Relaxed structures: Cmcm ScSi(010) on I-42d ZnSnAs2(110)

10 cells of ScSi(010) on 3 of ZnSnAs2(110), with [001] along [1-11]; the film is strained by +1.7% and −2.1% in the plane and +0.1% along its normal. The learned potential PET-MAD placed the film on the substrate, for up to three pairs of terminations. DFT then relaxed up to 6 Å on each side of the interface, with the rest of the substrate held and the rest of the film rigid, and the same atoms of each slab alone.

The interface (66 As, 60 Sc, 60 Si, 33 Sn and 33 Zn atoms), relaxed in r2SCAN+rVV10:
252
Lattice="7.1687 0 0 -0.0125 20.2717 0 0 0 50.4" pbc="T T F"
As 2.604 0.788 7.287
As 4.857 4.075 7.342
As 0.21 7.546 7.287
As 2.463 10.832 7.342
As 4.985 14.303 7.287
As 0.07 17.589 7.342
Zn 2.673 3.09 8.005
Sn 5.15 6.585 7.97
Zn 0.28 9.847 8.005
Sn 2.756 13.342 7.97
Zn 5.054 16.604 8.005
Sn 0.362 20.1 7.97
Zn 3.506 0.043 9.468
As 1.245 4.325 9.522
Zn 1.112 6.801 9.468
As 6.02 11.082 9.522
Zn 5.887 13.558 9.468
As 3.626 17.839 9.522
Sn 5.985 3.35 9.594
Sn 3.591 10.108 9.594
Sn 1.197 16.865 9.594
As 5.871 0.737 9.728
As 3.478 7.494 9.728
As 1.084 14.252 9.728
As 2.344 0.762 11.556
As 7.119 7.519 11.556
As 4.726 14.277 11.556
Sn 2.394 3.385 11.678
Zn 4.784 6.745 11.697
Sn 0.001 10.142 11.678
Zn 2.39 13.503 11.697
Sn 4.776 16.9 11.678
Zn -0.004 20.26 11.697
As 4.849 4.293 11.784
As 2.456 11.051 11.784
As 0.062 17.808 11.784
As 6.029 0.924 13.644
As 3.636 7.681 13.644
As 1.242 14.439 13.644
Sn 3.584 0 13.742
Zn 5.972 3.379 13.742
Sn 1.191 6.757 13.742
Zn 3.578 10.136 13.742
Sn 5.966 13.514 13.742
Zn 1.184 16.893 13.742
As 1.136 4.144 13.839
As 5.911 10.901 13.839
As 3.517 17.658 13.839
As 4.72 4.144 15.713
As 2.327 10.901 15.713
As 7.102 17.658 15.713
Sn 0 0 15.81
Zn 2.388 3.379 15.81
Sn 4.775 6.757 15.81
Zn -0.006 10.136 15.81
Sn 2.381 13.514 15.81
Zn 4.769 16.893 15.81
As 2.445 0.924 15.907
As 0.051 7.681 15.907
As 4.826 14.439 15.907
As 1.248 4.303 17.781
As 6.023 11.06 17.781
As 3.63 17.817 17.781
Zn 3.584 0 17.879
Sn 5.972 3.379 17.879
Zn 1.191 6.757 17.879
Sn 3.578 10.136 17.879
Zn 5.966 13.514 17.879
Sn 1.184 16.893 17.879
As 5.917 0.765 17.976
As 3.523 7.522 17.976
As 1.13 14.28 17.976
As 2.333 0.765 19.85
As 7.108 7.522 19.85
As 4.714 14.28 19.85
Zn 0 0 19.947
Sn 2.388 3.379 19.947
Zn 4.775 6.757 19.947
Sn -0.006 10.136 19.947
Zn 2.381 13.514 19.947
Sn 4.769 16.893 19.947
As 4.833 4.303 20.044
As 2.439 11.06 20.044
As 0.045 17.817 20.044
As 6.029 0.924 21.918
As 3.636 7.681 21.918
As 1.242 14.439 21.918
Sn 3.584 0 22.016
Zn 5.972 3.379 22.016
Sn 1.191 6.757 22.016
Zn 3.578 10.136 22.016
Sn 5.966 13.514 22.016
Zn 1.184 16.893 22.016
As 1.136 4.144 22.113
As 5.911 10.901 22.113
As 3.517 17.658 22.113
As 4.701 4.168 23.983
Zn 0.085 10.079 23.96
As 2.382 10.889 23.97
Sn 2.409 13.491 24.034
As 7.129 17.645 23.995
Sn 7.13 -0.001 24.095
Zn 2.377 3.381 24.079
Sn 4.768 6.787 24.122
As 4.829 14.486 24.147
Zn 4.79 16.929 24.059
As 2.421 0.914 24.213
As 0.076 7.671 24.182
As 6.146 11.036 25.852
As 1.235 4.432 25.973
Zn 5.886 13.41 26.048
Sn 3.708 10.188 26.116
Sn 1.299 16.788 26.091
As 3.717 17.77 26.077
As 5.746 0.824 26.219
Sn 5.978 3.467 26.159
Zn 1.188 6.907 26.243
As 1.142 14.169 26.225
Zn 3.386 20.217 26.264
As 3.583 7.576 26.358
Zn 2.893 13.256 27.618
Zn 0.182 20.044 27.622
Zn 5.236 6.865 28.076
As 0.088 17.693 28.214
As 2.226 0.882 28.27
Sn 2.106 3.553 28.278
As 0.226 7.978 28.265
Sn 7.124 10.7 28.257
As 5.083 13.972 28.29
Sn 4.727 16.658 28.272
As 5.015 4.456 28.397
As 2.636 10.893 28.421
Sc 6.675 12.836 30.506
Sc 6.787 4.682 30.605
Sc 3.117 8.899 30.556
Sc 3.289 12.812 30.576
Sc 3.212 0.667 30.748
Sc 6.908 0.664 30.714
Sc 3.26 4.681 30.703
Sc 6.787 8.731 30.682
Sc 6.785 16.913 30.742
Sc 3.194 16.907 30.774
Si 5.048 2.642 31.338
Si 1.466 6.727 31.282
Si 4.944 6.785 31.272
Si 1.375 10.838 31.342
Si 4.989 10.793 31.314
Si 1.415 14.816 31.257
Si 5.019 18.944 31.326
Si 1.423 2.701 31.375
Si 4.991 14.886 31.374
Si 1.437 18.916 31.374
Si 6.794 6.748 32.849
Si 3.245 2.686 32.935
Si 3.204 6.745 32.917
Si 3.195 10.812 32.891
Si 6.769 10.804 32.923
Si 6.807 14.849 32.903
Si 3.186 14.852 32.918
Si 3.23 18.919 32.945
Si 6.798 18.923 32.935
Si 6.809 2.683 32.951
Sc 1.434 0.67 33.507
Sc 5.032 0.67 33.505
Sc 1.421 4.726 33.463
Sc 5.014 4.722 33.458
Sc 1.417 8.774 33.471
Sc 4.98 8.77 33.467
Sc 1.403 12.823 33.462
Sc 4.994 12.84 33.472
Sc 1.421 16.882 33.485
Sc 5.011 16.877 33.497
Sc 3.217 2.693 35.677
Sc 6.801 2.693 35.677
Sc 3.214 6.748 35.677
Sc 6.798 6.748 35.677
Sc 3.212 10.802 35.677
Sc 6.796 10.802 35.677
Sc 3.209 14.856 35.677
Sc 6.793 14.856 35.677
Sc 3.207 18.911 35.677
Sc 6.791 18.911 35.677
Si 1.426 0.666 36.246
Si 5.01 0.666 36.246
Si 1.423 4.72 36.246
Si 5.007 4.72 36.246
Si 1.421 8.775 36.246
Si 5.005 8.775 36.246
Si 1.418 12.829 36.246
Si 5.003 12.829 36.246
Si 1.416 16.883 36.246
Si 5 16.883 36.246
Si 3.218 0.666 37.855
Si 6.802 0.666 37.855
Si 3.215 4.72 37.855
Si 6.8 4.72 37.855
Si 3.213 8.774 37.855
Si 6.797 8.774 37.855
Si 3.21 12.829 37.855
Si 6.795 12.829 37.855
Si 3.208 16.883 37.855
Si 6.792 16.883 37.855
Sc 1.425 2.693 38.425
Sc 5.009 2.693 38.425
Sc 1.422 6.747 38.425
Sc 5.006 6.747 38.425
Sc 1.419 10.802 38.425
Sc 5.004 10.802 38.425
Sc 1.417 14.856 38.425
Sc 5.001 14.856 38.425
Sc 1.415 18.91 38.425
Sc 4.999 18.91 38.425
Sc 3.212 0.667 40.587
Sc 6.797 0.667 40.587
Sc 3.21 4.721 40.587
Sc 6.794 4.721 40.587
Sc 3.207 8.775 40.587
Sc 6.792 8.775 40.587
Sc 3.205 12.83 40.587
Sc 6.789 12.83 40.587
Sc 3.202 16.884 40.587
Sc 6.787 16.884 40.587
Si 1.418 2.694 41.176
Si 5.003 2.694 41.176
Si 1.416 6.749 41.176
Si 5 6.749 41.176
Si 1.413 10.803 41.176
Si 4.997 10.803 41.176
Si 1.411 14.857 41.176
Si 4.995 14.857 41.176
Si 1.408 18.912 41.176
Si 4.992 18.912 41.176
Si 3.212 2.696 42.786
Si 6.796 2.696 42.786
Si 3.209 6.751 42.786
Si 6.793 6.751 42.786
Si 3.207 10.805 42.786
Si 6.791 10.805 42.786
Si 3.204 14.86 42.786
Si 6.788 14.86 42.786
Si 3.202 18.914 42.786
Si 6.786 18.914 42.786
Sc 1.42 0.671 43.211
Sc 5.004 0.671 43.211
Sc 1.417 4.725 43.211
Sc 5.001 4.725 43.211
Sc 1.415 8.78 43.211
Sc 4.999 8.78 43.211
Sc 1.412 12.834 43.211
Sc 4.996 12.834 43.211
Sc 1.41 16.888 43.211
Sc 4.994 16.888 43.211

The strained slab of Cmcm ScSi(010) alone (60 Sc and 60 Si atoms), relaxed in r2SCAN+rVV10:
120
Lattice="7.1687 0 0 -0.0125 20.2717 0 0 0 25.6" pbc="T T F"
Sc 3.238 0.669 6.615
Sc 6.823 0.669 6.615
Sc 3.236 4.723 6.615
Sc 6.82 4.723 6.615
Sc 3.233 8.778 6.615
Sc 6.818 8.778 6.615
Sc 3.231 12.832 6.615
Sc 6.815 12.832 6.615
Sc 3.228 16.886 6.615
Sc 6.813 16.886 6.615
Si 1.445 2.696 6.998
Si 5.029 2.696 6.998
Si 1.442 6.751 6.998
Si 5.027 6.751 6.998
Si 1.44 10.805 6.998
Si 5.024 10.805 6.998
Si 1.437 14.859 6.998
Si 5.022 14.859 6.998
Si 1.435 18.914 6.998
Si 5.019 18.914 6.998
Si 3.237 2.696 8.664
Si 6.821 2.696 8.664
Si 3.234 6.75 8.664
Si 6.819 6.75 8.664
Si 3.232 10.805 8.664
Si 6.816 10.805 8.664
Si 3.229 14.859 8.664
Si 6.814 14.859 8.664
Si 3.227 18.913 8.664
Si 6.811 18.913 8.664
Sc 1.446 0.669 9.225
Sc 5.03 0.669 9.225
Sc 1.444 4.723 9.225
Sc 5.028 4.723 9.225
Sc 1.441 8.778 9.225
Sc 5.025 8.778 9.225
Sc 1.439 12.832 9.225
Sc 5.023 12.832 9.225
Sc 1.436 16.886 9.225
Sc 5.02 16.886 9.225
Sc 3.238 2.696 11.427
Sc 6.822 2.696 11.427
Sc 3.236 6.75 11.427
Sc 6.82 6.75 11.427
Sc 3.233 10.804 11.427
Sc 6.817 10.804 11.427
Sc 3.231 14.859 11.427
Sc 6.815 14.859 11.427
Sc 3.228 18.913 11.427
Sc 6.812 18.913 11.427
Si 1.447 0.668 11.997
Si 5.031 0.668 11.997
Si 1.444 4.723 11.997
Si 5.029 4.723 11.997
Si 1.442 8.777 11.997
Si 5.026 8.777 11.997
Si 1.44 12.831 11.997
Si 5.024 12.831 11.997
Si 1.437 16.886 11.997
Si 5.021 16.886 11.997
Si 3.239 0.668 13.605
Si 6.824 0.668 13.605
Si 3.237 4.722 13.605
Si 6.821 4.722 13.605
Si 3.234 8.777 13.605
Si 6.819 8.777 13.605
Si 3.232 12.831 13.605
Si 6.816 12.831 13.605
Si 3.229 16.885 13.605
Si 6.813 16.885 13.605
Sc 1.446 2.695 14.175
Sc 5.03 2.695 14.175
Sc 1.443 6.75 14.175
Sc 5.028 6.75 14.175
Sc 1.441 10.804 14.175
Sc 5.025 10.804 14.175
Sc 1.438 14.858 14.175
Sc 5.023 14.858 14.175
Sc 1.436 18.913 14.175
Sc 5.02 18.913 14.175
Sc 3.234 0.669 16.338
Sc 6.818 0.669 16.338
Sc 3.231 4.723 16.338
Sc 6.816 4.723 16.338
Sc 3.229 8.778 16.338
Sc 6.813 8.778 16.338
Sc 3.226 12.832 16.338
Sc 6.811 12.832 16.338
Sc 3.224 16.886 16.338
Sc 6.808 16.886 16.338
Si 1.44 2.697 16.927
Si 5.024 2.697 16.927
Si 1.437 6.751 16.927
Si 5.021 6.751 16.927
Si 1.435 10.805 16.927
Si 5.019 10.805 16.927
Si 1.432 14.86 16.927
Si 5.016 14.86 16.927
Si 1.43 18.914 16.927
Si 5.014 18.914 16.927
Si 3.233 2.699 18.536
Si 6.817 2.699 18.536
Si 3.231 6.753 18.536
Si 6.815 6.753 18.536
Si 3.228 10.807 18.536
Si 6.812 10.807 18.536
Si 3.225 14.862 18.536
Si 6.81 14.862 18.536
Si 3.223 18.916 18.536
Si 6.807 18.916 18.536
Sc 1.441 0.673 18.961
Sc 5.025 0.673 18.961
Sc 1.438 4.728 18.961
Sc 5.023 4.728 18.961
Sc 1.436 8.782 18.961
Sc 5.02 8.782 18.961
Sc 1.433 12.836 18.961
Sc 5.018 12.836 18.961
Sc 1.431 16.89 18.961
Sc 5.015 16.89 18.961
